Relaxed crystal structures

La2BeSi3 (P-6m2), relaxed in r2SCAN:
{"group": "P-6m2", "cell": {"a": 4.07, "c": 8.764}, "sites": [["La", "2g", 0, 0, 0.2508], ["Be", "1c", "1/3", "2/3", 0], ["Si", "1e", "2/3", "1/3", 0], ["Si", "1d", "1/3", "2/3", 0.5], ["Si", "1f", "2/3", "1/3", 0.5]]}

CaLaBe2Si2 (P-3m1), relaxed in r2SCAN:
{"group": "P-3m1", "cell": {"a": 3.984, "c": 8.639}, "sites": [["La", "1a", 0, 0, 0], ["Ca", "1b", 0, 0, 0.5], ["Be", "2d", "1/3", "2/3", 0.2498], ["Si", "2d", "1/3", "2/3", 0.7469]]}

LaThBe2Si2 (P-3m1), relaxed in r2SCAN:
{"group": "P-3m1", "cell": {"a": 3.964, "c": 8.727}, "sites": [["La", "1a", 0, 0, 0], ["Th", "1b", 0, 0, 0.5], ["Be", "2d", "1/3", "2/3", 0.2603], ["Si", "2d", "1/3", "2/3", 0.7443]]}

LaCo2SiB (I4mm), relaxed in r2SCAN:
{"group": "I4mm", "cell": {"a": 3.702, "c": 10.844}, "sites": [["La", "2a", 0, 0, 0], ["Co", "4b", 0, 0.5, 0.2304], ["Si", "2a", 0, 0, 0.343], ["B", "2a", 0, 0, 0.6617]]}

CaLaBe2Si2 (P-3m1), relaxed in PBEsol:
{"group": "P-3m1", "cell": {"a": 3.954, "c": 8.472}, "sites": [["La", "1a", 0, 0, 0], ["Ca", "1b", 0, 0, 0.5], ["Be", "2d", "1/3", "2/3", 0.2498], ["Si", "2d", "1/3", "2/3", 0.7474]]}

LaCoBeSi2 (I4mm), relaxed in r2SCAN:
{"group": "I4mm", "cell": {"a": 4.029, "c": 9.844}, "sites": [["La", "2a", 0, 0, 0], ["Co", "2a", 0, 0, 0.6489], ["Be", "2a", 0, 0, 0.4044], ["Si", "4b", 0, 0.5, 0.2565]]}

LaBeAlSi2 (P3m1), relaxed in r2SCAN:
{"group": "P3m1", "cell": {"a": 4.107, "c": 7.033}, "sites": [["La", "1a", 0, 0, 0], ["Si", "1b", "1/3", "2/3", 0.2638], ["Al", "1b", "1/3", "2/3", 0.6118], ["Si", "1c", "2/3", "1/3", 0.7133], ["Be", "1c", "2/3", "1/3", 0.3489]]}
